Relaxed structures: amorphous Hf52Nb28Ba20 oxide

A learned potential made each cell by melting and quenching, and DFT then relaxed it at 0 K.

A cell of the glass, with its volume free (Ba7Hf18Nb10O68), relaxed in r2SCAN+rVV10:
103
Lattice="11.4807 0 0 0 11.4807 0 0 0 11.4807" pbc="T T T"
O 10.475 6.547 0.11
O 3.721 0.811 0.32
Nb 10.674 2.084 0.509
O 10.567 3.898 0.516
O 1.194 10.997 0.529
Ba 5.461 7.638 0.656
Ba 7.954 5.171 0.849
O 8.182 7.91 0.799
O 4.16 9.839 0.775
O 1.612 5.436 0.992
O 10.146 9.481 0.97
O 6.857 2.782 1.147
O 1.195 2.123 1.202
O 1.25 8.68 1.529
Ba 4.394 3.352 1.715
Hf 11.194 5.548 1.731
Nb 3.929 11.266 2.141
Hf 0.112 10.352 2.198
O 10.635 1.172 2.261
Nb 8.845 8.743 2.462
O 3.927 7.228 2.579
O 10.1 7.227 2.639
O 5.508 0.463 2.697
O 9.565 4.671 2.726
O 2.846 1.119 2.86
O 6.055 5.725 2.897
O 7.105 9.088 2.936
O 0.622 3.954 2.998
O 9.744 10.363 3.13
Hf 2.214 8.041 3.169
Hf 1.012 1.963 3.299
O 3.241 9.875 3.361
O 0.896 6.495 3.458
O 3.408 4.992 3.923
O 0.491 0.041 3.968
Nb 4.858 6.391 4.047
O 0.481 9.026 3.97
Hf 9.767 0.646 4.298
O 8.264 2.203 4.253
O 5.054 2.69 4.406
Hf 6.479 1.065 4.55
Hf 9.432 3.925 4.47
Hf 1.384 4.869 4.614
Hf 10.731 7.383 4.643
O 8.913 8.265 4.565
O 10.852 2.405 4.725
O 7.985 11.187 4.681
O 2.177 2.865 4.851
O 3 7.706 5.047
O 5.63 7.924 5.031
O 5.563 10.625 5.036
O 8.043 5.157 5.145
Hf 7.229 9.361 5.115
O 10.937 5.407 5.34
Hf 3.971 9.508 5.384
Nb 3.901 3.593 5.541
O 5.11 5.228 5.815
Hf 0.501 10.218 5.822
O 2.518 10.867 5.89
O 10.359 11.297 6.03
O 11.329 8.279 6.323
O 6.361 1.279 6.435
O 2.362 4.889 6.378
Hf 7.027 5.397 6.8
O 7.692 9.286 7.05
O 4.017 2.765 7.209
O 3.903 9.258 7.347
O 6.683 3.682 7.694
O 8.804 5.096 7.779
Ba 3.713 6.785 7.757
O 0.858 10.475 7.811
O 6.375 6.883 7.941
Ba 1.291 3.129 8.046
Hf 2.805 10.876 8.003
O 10.171 2.696 8.143
Hf 5.669 1.868 8.162
Ba 10.989 6.507 8.267
Nb 8.526 3.356 8.586
Ba 10.001 0.018 8.726
O 4.75 0.134 8.668
Hf 7.353 8.465 8.79
O 7.662 1.561 8.875
O 2.328 1.083 9.145
O 1.793 5.451 9.203
O 8.715 7.143 9.602
O 2.949 10.028 9.845
O 5.822 9.047 9.939
O 8.729 9.6 9.898
O 11.44 8.655 10.132
O 5.609 2.501 10.15
O 0.149 1.601 10.413
O 8.261 3.692 10.36
Hf 4.882 10.702 10.497
O 2.551 3.306 10.753
O 2.742 7.446 10.845
Nb 2.606 5.519 10.922
Nb 9.669 8.244 10.925
Nb 2.091 1.539 10.997
Nb 7.127 1.862 11.069
Hf 1.654 9.151 11.069
O 6.482 0.114 11.295
O 9.096 1.33 11.329
O 4.405 5.321 11.295

A cell of the glass, with its volume free (Ba7Hf18Nb10O68), relaxed in r2SCAN+rVV10:
103
Lattice="11.5023 0 0 0 11.5023 0 0 0 11.5023" pbc="T T T"
O 2.002 0.401 0.181
O 2.066 2.91 0.17
O 7.929 10.735 0.431
O 8.512 4.568 0.54
O 1.361 6.223 0.483
O 2.85 9.038 0.486
Nb 9.135 9.259 0.693
Hf 1.118 10.15 0.672
Ba 8.509 1.992 0.782
O 10.34 7.674 1.017
O 10.566 10.357 1.293
O 6.198 5.67 1.412
O 11.14 2.368 1.502
Hf 8.873 6.301 1.533
Nb 1.345 1.746 1.666
O 5.105 8.071 1.692
Ba 3.692 4.417 1.755
O 7.902 8.297 1.83
Hf 0.503 6.828 2.109
O 10.539 5.45 2.261
O 0.845 8.847 2.31
O 1.114 11.428 2.381
O 5.764 2.782 2.468
Ba 6.269 10.468 2.461
Nb 6.203 6.865 2.93
O 2.29 2.494 3.028
O 1.897 5.654 3.221
Ba 3.182 9.284 3.307
O 8.813 10.605 3.297
O 7.934 6.198 3.365
O 3.807 0.193 3.484
O 8.297 2.251 3.502
Hf 11.195 10.419 3.527
O 4.989 5.782 3.842
O 10.642 0.76 4.178
Nb 6.226 2.462 4.164
O 5.629 8.188 4.294
O 6.621 0.646 4.403
Nb 8.781 0.601 4.374
Ba 9.602 4.237 4.351
O 0.246 7.213 4.417
O 1.314 10.157 4.731
Nb 3.29 1.061 5.009
Nb 1.464 5.863 5.039
O 4.51 2.508 5.156
O 10.45 9.488 5.249
O 7.015 3.817 5.303
O 2.652 7.65 5.291
Hf 4.535 6.972 5.542
O 0.345 4.489 5.69
O 1.686 1.641 5.885
O 3.154 5.225 5.859
Hf 0.799 8.696 6.026
O 8.658 0.262 6.194
O 3.953 11.355 6.255
O 8.939 5.206 6.822
O 5.542 5.789 6.893
O 0.704 6.733 6.928
Hf 9.558 10.028 7.002
O 10.243 2.766 7.121
O 4.796 8.349 7.054
Hf 7.151 4.433 7.191
O 8.608 8.381 7.413
O 2.145 9.557 7.419
O 10.96 0.323 7.528
Hf 0.69 2.306 7.488
Hf 3.744 4.304 7.547
Hf 10.85 5.301 7.474
O 11.241 9.232 7.759
O 5.419 3.308 7.91
Hf 4.108 10.198 7.923
O 7.708 2.572 7.959
Nb 9.275 1.488 8.282
O 2.693 2.809 8.317
O 0.494 4.133 8.532
Hf 0.912 10.744 8.621
O 8.71 11.086 8.621
Hf 5.293 7.125 8.653
O 5.715 11.343 8.669
O 3.644 5.815 8.75
O 7.097 5.88 8.924
O 10.299 6.351 9.114
O 2.891 11.305 9.107
O 0.827 1.28 9.232
Hf 8.582 7.444 9.16
Nb 6.02 1.97 9.325
O 6.675 8.571 9.275
O 3.962 8.61 9.461
Ba 1.486 7.3 9.55
O 9.821 2.146 9.843
Hf 7.217 10.471 9.929
Hf 2.599 1.62 10.128
O 7.375 1.047 10.193
O 9.053 9.132 10.293
O 0.578 9.782 10.308
O 4.561 1.743 10.408
O 6.47 3.488 10.414
O 5.216 6.748 10.755
Hf 6.838 5.341 11.029
Ba 11.233 4.242 11.079
O 8.163 6.868 11.13
O 5.529 10.094 11.301
Nb 4.566 8.552 11.369

A cell of the glass, with its volume free (Ba7Hf18Nb10O68), relaxed in r2SCAN+rVV10:
103
Lattice="11.3331 0 0 0 11.3331 0 0 0 11.3331" pbc="T T T"
Ba 4.923 1.179 0.299
O 6.758 10.856 0.312
O 4.409 9.453 0.496
O 6.774 7.595 0.67
O 9.245 4.327 0.881
Hf 8.318 6.238 0.851
Hf 1.263 1.095 0.955
O 2.237 8.078 1.008
O 6.976 2.711 1.147
O 0.907 5.529 1.057
O 11.249 10.735 1.335
O 4.732 4.255 1.358
Nb 0.442 7.27 1.404
Nb 11.036 3.913 1.453
Hf 6.361 9.425 1.523
Ba 8.797 0.643 1.646
O 1.935 3.031 1.636
Hf 5.128 6.3 1.739
O 10.943 2.08 1.764
O 9.841 6.998 1.863
Hf 3.194 9.563 2.068
O 2.38 0.027 2.239
O 7.076 5.382 2.355
O 3.308 6.069 2.647
Nb 6.239 3.577 2.762
Hf 3.271 3.944 2.822
O 5.262 8.007 2.824
O 7.946 9.717 2.755
O 5.023 10.566 2.808
O 4.489 2.227 2.916
O 0.689 7.686 3.227
O 11.023 4.426 3.279
O 6.854 2.258 3.917
O 5.13 4.62 3.899
O 3.072 8.719 3.938
O 2.184 4.637 4.324
Hf 2.212 6.764 4.275
Hf 5.185 1.036 4.42
Ba 9.48 6.543 4.432
O 9.279 0.438 4.544
Hf 5.132 9.223 4.562
Hf 8.194 9.821 4.732
Ba 1.243 11.051 4.651
O 7.019 8.246 4.956
O 6.47 10.869 4.96
Hf 0.444 4.095 5.243
O 3.911 10.922 5.185
O 1.264 2.277 5.368
O 9.983 8.981 5.391
O 0.522 6.19 5.519
O 9.71 3.836 5.589
O 4.472 2.104 5.977
O 3.066 6.735 6.07
Nb 9.268 0.865 6.346
Ba 5.679 6.226 6.315
O 4.86 8.832 6.507
O 7.674 1.9 6.746
O 11.009 11.267 6.666
O 8.615 5.754 6.906
O 0.938 8.501 6.908
O 8.526 10.601 6.901
Hf 2.454 2.466 7.063
Nb 8.563 3.785 7.134
O 1.6 4.392 7.103
O 6.667 4.03 7.159
Nb 10.714 9.42 7.167
Hf 4.144 10.518 7.229
O 2.481 0.39 7.285
Hf 1.554 6.499 7.375
O 9.959 2.288 7.6
Hf 5.669 2.318 7.762
O 5.57 0.274 7.99
O 9.473 8.386 8.207
O 11.062 6.148 8.293
O 3.882 2.894 8.413
O 1.152 2.057 8.572
Nb 9.28 6.513 8.616
O 4.727 5.579 8.735
O 7.195 7.056 8.742
O 3.193 9.935 8.916
O 0.099 10.167 8.949
O 8.975 4.197 9.015
Ba 7.255 9.836 9.184
Hf 1.764 0.134 9.261
O 2.318 7.225 9.279
Hf 10.691 2.423 9.542
O 4.987 8.348 9.557
O 6.336 2.486 9.662
Nb 5.732 6.558 9.829
Ba 2.753 4.349 10.37
Nb 3.178 8.525 10.373
O 0.097 0.749 10.532
O 9.049 1.911 10.539
O 9.219 6.529 10.454
Hf 7.72 3.366 10.7
O 2.586 1.301 10.758
O 0.212 3.621 10.833
O 6.827 5.246 10.902
Nb 10.954 10.001 10.934
O 1.887 10.05 10.902
O 9.18 10.079 10.857
O 11.219 8.135 11.153
O 4.258 6.658 11.296

A cell of the glass, with its volume free (Ba7Hf18Nb10O68), relaxed in r2SCAN+rVV10:
103
Lattice="11.4866 0 0 0 11.4866 0 0 0 11.4866" pbc="T T T"
O 6.64 2.867 0.123
O 9.11 3.973 0.108
Hf 7.02 9.147 0.087
O 0.284 8.06 0.18
Nb 9.948 7.248 0.592
Hf 10.934 3.368 0.656
O 8.988 8.842 0.712
O 6.839 11.036 0.789
O 11.365 5.512 0.906
O 1.563 0.571 0.99
O 3.363 8.09 0.964
O 4.083 1.613 1.162
O 6.137 5.092 1.201
Hf 6.063 1.291 1.256
O 10.231 1.408 1.279
Hf 4.831 6.636 1.574
Hf 1.567 6.969 1.615
O 6.092 8.27 1.627
Hf 7.843 4.126 1.66
O 3.053 5.649 1.713
O 8.875 6.111 1.675
O 0.775 2.749 2.257
Nb 0.149 0.971 2.371
O 10.856 7.474 2.431
Ba 3.24 10.34 2.357
O 0.007 10.499 2.494
O 7.184 2.393 2.562
O 9.919 3.856 2.576
Nb 10.569 5.582 3.053
O 5.548 0.507 3.176
Ba 2.994 3.598 3.177
O 1.72 8.239 3.181
O 0.873 5.528 3.313
O 7.675 4.724 3.741
O 5.002 6.275 3.655
Hf 11.385 8.954 3.806
Ba 6.883 9.568 3.913
O 11.185 1.208 4.232
O 9.33 8.781 4.257
Nb 6.464 1.711 4.367
O 5.415 3.513 4.4
O 2.631 0.568 4.647
O 8.049 0.926 4.595
Nb 6.175 5.284 4.688
O 9.913 5.8 4.832
O 4.266 9.525 4.911
O 7.47 7.094 5.03
Ba 9.543 3 5.196
O 0.433 10.239 5.26
O 2.771 4.538 5.573
O 11.297 7.848 5.636
Hf 0.916 0.656 5.691
Nb 9.183 7.467 5.663
O 5.581 0.664 5.803
Hf 3.894 11.087 5.92
Ba 3.072 7.117 6.077
O 7.046 2.858 6.29
O 1.084 2.505 6.443
O 5.731 5.767 6.487
O 9.483 9.071 6.92
O 3.945 2.123 7.103
Nb 2.667 3.516 7.064
Hf 0.005 9.38 7.066
O 2.107 10.93 7.142
O 11.185 0.302 7.44
Nb 5.927 2.025 7.522
O 10.205 2.989 7.617
O 8.525 6.796 7.553
O 6.933 8.881 7.658
O 1.274 8.037 7.837
O 4.442 10.643 7.893
Hf 6.358 6.835 8.132
O 3.085 4.959 8.216
O 6.85 0.608 8.273
Nb 11.424 1.958 8.474
O 4.527 7.575 8.478
O 1.548 3.05 8.758
Hf 8.827 8.521 8.831
Hf 6.239 10.286 8.807
O 5.749 3.047 8.983
Nb 2.773 10.975 9.034
Ba 9.14 4.641 9.147
O 10.811 9.198 9.084
O 0.291 5.524 9.249
O 6.662 5.31 9.319
O 1.366 0.587 9.647
Hf 0.503 7.473 9.623
O 8.077 10.159 9.833
O 2.382 9.401 9.928
Hf 2.021 4.72 9.956
O 7.265 7.758 9.999
O 3.897 0.594 10.062
O 10.681 2.16 10.163
O 9.87 7.089 10.157
Hf 3.868 7.951 10.339
O 2.201 6.697 10.499
O 5.268 9.521 10.47
O 3.691 3.612 10.694
Hf 5.573 4.329 10.67
O 4.801 6.307 11.012
Ba 10.621 10.87 11.074
Hf 2.694 1.785 11.223
O 1.29 3.347 11.294

A cell of the glass, with its volume free (Ba7Hf18Nb8O63), relaxed in r2SCAN+rVV10:
96
Lattice="11.1732 0 0 0 11.1732 0 0 0 11.1732" pbc="T T T"
O 9.454 0.784 0.045
O 9.327 8.557 0.067
Hf 5.882 10.169 0.201
O 3.543 5.876 0.262
O 7.841 2.877 0.439
O 8.582 5.598 0.481
O 6.157 0.965 0.609
O 2.851 0.009 0.688
Ba 6.018 6.265 0.701
O 5.005 3.585 0.985
O 0.129 9.605 1.011
O 10.492 3.944 1.062
O 1.101 6.383 1.349
Ba 0.562 1.332 1.409
O 7.624 10.247 1.381
Hf 8.07 1.044 1.569
O 1.932 3.624 1.626
O 5.09 9.355 1.743
Hf 8.632 4.151 1.953
Ba 2.504 8.898 2.04
Hf 9.363 9.326 2.035
Hf 3.678 2.962 2.326
Hf 0.624 4.827 2.487
O 9.578 0.019 2.728
O 7.535 8.031 2.663
O 4.561 7.065 2.863
O 2.551 1.35 3.044
O 7.29 5.262 2.986
O 8.333 2.436 3.057
O 9.903 5.187 3.3
O 5.075 1.842 3.394
O 10.054 8.091 3.482
Hf 5.755 8.597 3.525
O 3.748 4.324 3.745
Hf 8.582 6.692 3.763
O 0.694 3.191 4.15
O 4.335 10.023 4.156
O 1.498 5.579 4.281
Hf 3.492 6.282 4.361
Hf 3.777 0.794 4.483
Ba 6.276 3.577 4.731
O 2.35 7.967 4.66
O 6.836 9.069 5.218
Ba 10.105 1.664 5.34
O 4.884 7.474 5.315
Nb 1.838 3.95 5.432
O 2.954 2.405 5.749
O 8.201 6.768 5.651
O 2.348 10.844 5.705
Hf 3.485 9.155 5.824
Ba 0.006 7.592 5.959
O 5.076 0.946 6.108
O 3.382 5.262 6.182
O 11.025 10.162 6.372
O 8.184 3.222 6.584
Hf 6.501 7.569 6.661
O 0.658 4.1 6.847
O 6.342 5.478 6.935
Ba 7.086 10.953 6.911
O 5.43 3.318 7.346
O 4.884 9.188 7.29
O 2.205 8.783 7.438
Nb 1.202 10.77 7.415
O 0.781 1.431 7.474
Hf 4.035 1.925 7.509
Nb 7.339 4.143 7.927
O 9.403 0.749 8.026
Hf 4.4 5.143 8.046
O 7.748 8.495 7.956
O 3.12 0.176 8.078
O 2.972 3.554 8.318
O 5.175 7.037 8.386
Hf 1.044 3.119 8.714
O 8.664 5.107 8.849
Hf 3.691 8.338 8.813
O 2.845 6.353 8.883
O 7.316 2.377 9.043
O 10.13 9.267 9
Nb 8.981 1.564 9.544
O 10.199 3.039 9.473
O 5.8 4.481 9.538
O 1.223 10.385 9.467
O 4.484 1.586 9.666
Nb 8.225 9.084 9.669
O 7.53 10.806 9.679
O 0.939 4.64 10.047
Nb 2.919 0.369 10.095
O 1.68 1.8 10.116
O 10.981 6.882 10.123
O 4.28 9.826 10.074
Hf 9.998 5.071 10.412
Nb 0.083 8.809 10.438
O 2.03 8.177 10.515
O 6.71 8.439 10.584
Hf 5.919 2.723 10.683
Nb 1.973 6.173 10.706

A cell of the glass, with its volume free (Ba7Hf18Nb10O68), relaxed in r2SCAN+rVV10:
103
Lattice="11.3182 0 0 0 11.3182 0 0 0 11.3182" pbc="T T T"
O 0.192 1.433 0.012
Hf 3.362 8.031 0.141
O 6.548 4.519 0.205
Hf 2.163 2.219 0.565
O 0.717 4.049 0.604
O 0.009 6.686 0.797
O 1.795 9.297 0.817
O 5.86 1.386 0.917
O 4.7 9.221 1.052
Hf 0.134 10.956 1.136
Hf 5.115 3.245 1.247
O 9.586 4.042 1.354
O 6.607 6.724 1.367
O 8.707 8.845 1.408
Hf 7.723 1.266 1.547
Hf 6.616 8.733 1.58
Hf 7.822 5.071 1.778
O 2.708 6.997 1.77
O 9.705 0.455 1.99
O 1.576 0.701 1.993
O 3.511 2.375 2.002
Hf 11.081 5.225 2.314
O 7.25 10.726 2.286
O 7.298 3.024 2.387
Nb 1.34 8.2 2.426
O 9.253 6.395 2.495
O 11.064 9.465 2.524
O 5.235 4.374 2.937
Hf 9.14 10.1 3.153
Ba 3.904 11.223 3.181
O 0.396 6.902 3.452
O 6.108 8.329 3.491
O 1.198 4.438 3.557
O 2.375 8.926 3.716
O 7.545 5.165 3.843
Ba 4.056 6.541 3.912
Ba 0.573 1.906 4.071
O 10.171 4.82 4.184
O 5.436 1.906 4.261
O 8.756 8.394 4.276
Nb 6.436 3.554 4.354
Nb 8.976 6.45 4.479
O 10.497 10.935 4.603
O 8.037 10.825 4.877
O 7.761 2.454 5.043
O 2.646 1.011 5.179
Nb 0.608 5.18 5.327
Hf 6.827 8.904 5.287
O 5.529 10.443 5.339
Hf 6.516 0.791 5.622
O 1.87 6.41 5.715
Ba 0.581 8.812 5.667
O 10.369 6.713 5.756
O 7.539 6.679 5.898
O 5.773 4.443 6.027
O 1.653 3.552 6.082
Nb 9.663 0.189 6.233
O 5.198 7.85 6.22
O 10.615 1.763 6.441
Hf 3.02 2.188 6.639
O 5.16 1.686 6.94
O 10.885 4.546 6.879
Hf 5.902 6.201 7.129
O 7.801 9.166 7.11
O 2.646 9.466 7.072
O 7.964 0.715 7.18
O 10.512 10.375 7.335
Nb 3.985 8.588 7.879
O 1.714 1.641 7.983
Hf 0.239 3.051 7.95
O 7.707 3.306 7.997
O 3.922 3.653 8.006
O 4.012 6.61 8.044
Nb 5.832 3.118 8.124
Ba 9.286 6.08 8.086
O 5.467 9.632 8.319
O 6.88 7.077 8.675
Nb 7.462 9.19 8.933
O 5.785 4.944 9.009
Hf 8.171 1.516 9.07
O 10.142 1.957 9.081
O 1.645 4.37 9.146
Ba 1.144 10.698 9.134
O 6.128 1.963 9.506
Hf 3.613 5.039 9.522
O 9.073 8.475 9.452
O 11.104 7 9.64
O 3.259 8.945 9.639
O 7.655 10.94 9.643
O 10.564 4.33 9.66
Nb 0.64 5.592 10.422
O 2.319 6.431 10.404
Ba 4.924 11.128 10.414
O 2.763 0.918 10.646
Nb 6.588 6.33 10.592
O 6.671 8.433 10.732
O 4.691 6.541 10.806
O 8.498 6.289 10.994
O 10.788 9.785 10.973
O 8.484 1.94 11.123
Hf 10.274 2.929 11.074
O 3.74 3.722 11.09
Hf 9.867 8.024 11.256
